Relaxed structures from a DFT study of the aqueous equilibrium [Ag(CN)(H2O)] + CN⁻ ⇌ [Ag(CN)2]⁻ + H2O; ligand, in any protonation state: cyanide

They can include metastable forms and fragments. Learned potentials proposed many of the starting structures.

A dissolved species (1 Ag, 2 C and 2 N atoms, charge -1, singlet), relaxed in B3LYP-D4 in a continuum of water:
5
pbc="F F F"
Ag -0.001 0 0.001
C -1.646 -0.381 -1.181
N -2.581 -0.597 -1.85
C 1.647 0.381 1.18
N 2.581 0.597 1.85

A dissolved species with 12 outer waters (1 Ag, 2 C, 24 H, 2 N and 12 O atoms, charge -1, singlet), relaxed in B3LYP-D4 in a continuum of water:
41
pbc="F F F"
Ag -0.271 0.292 -1.163
C -1.693 0.547 -2.634
N -2.501 0.687 -3.466
C 1.154 0.04 0.305
N 1.962 -0.097 1.138
O -6.064 0.586 -5.854
H -6.1 0.121 -6.703
H -5.242 1.136 -5.896
O 2.616 -0.688 5.652
H 3.192 -1.15 6.279
H 3.092 0.156 5.44
O -6.453 -0.647 -1.488
H -6.669 0.293 -1.39
H -5.921 -0.703 -2.325
O -8.702 -2.237 -1.626
H -9.137 -2.04 -2.469
H -7.91 -1.647 -1.61
O 5.193 -2.801 2.888
H 4.237 -2.549 2.997
H 5.193 -3.524 2.243
O 3.831 1.641 4.9
H 4.024 1.498 3.938
H 4.697 1.777 5.313
O 4.276 1.208 2.245
H 5.044 0.589 2.141
H 3.5 0.725 1.886
O 2.615 -2.033 3.241
H 2.401 -1.359 2.565
H 2.594 -1.552 4.104
O 6.392 -0.504 2.055
H 5.996 -1.379 2.306
H 6.691 -0.614 1.14
O -3.693 1.958 -5.732
H -3.776 2.9 -5.518
H -3.276 1.552 -4.937
O 4.643 3.517 0.771
H 4.148 3.388 -0.052
H 4.506 2.679 1.275
O -4.997 -0.903 -3.769
H -5.441 -0.447 -4.523
H -4.154 -0.419 -3.665

A dissolved species with 12 outer waters (1 Ag, 2 C, 26 H, 2 N and 13 O atoms, charge -1, singlet), relaxed in B3LYP-D4 in a continuum of water:
44
pbc="F F F"
Ag 0.712 1.198 -1.635
C -0.89 0.542 -2.759
N -1.798 0.111 -3.356
C 2.316 1.851 -0.513
N 3.205 2.185 0.168
O 0.261 -1.486 0.127
H -0.368 -2.195 -0.142
H 1.025 -1.931 0.56
O 4.346 3.438 2.476
H 4.803 2.701 2.944
H 4.029 3.03 1.64
O -1.555 -3.414 -0.699
H -2.351 -3.41 -0.146
H -1.873 -3.187 -1.605
O 1.975 3.537 3.848
H 1.401 4.169 3.391
H 2.832 3.559 3.348
O -6.057 1.636 -3.006
H -6.1 2.502 -3.437
H -5.466 1.096 -3.588
O -2.361 -2.74 -3.273
H -1.776 -3.19 -3.903
H -2.14 -1.786 -3.362
O -4.417 0.099 -4.595
H -4.692 -0.843 -4.508
H -3.518 0.12 -4.202
O 3.381 -0.059 2.272
H 2.58 0.275 2.767
H 3.422 0.52 1.489
O 5.434 1.145 3.673
H 4.72 0.617 3.237
H 5.241 1.091 4.621
O 2.537 -2.503 1.343
H 2.882 -1.65 1.709
H 2.353 -3.051 2.121
O -0.691 0.573 1.589
H -0.384 -0.207 1.054
H -1.557 0.316 1.937
O -4.957 -2.628 -4.261
H -4.062 -2.776 -3.873
H -5.576 -2.803 -3.536
O 1.218 0.884 3.557
H 1.412 1.848 3.649
H 0.503 0.815 2.879
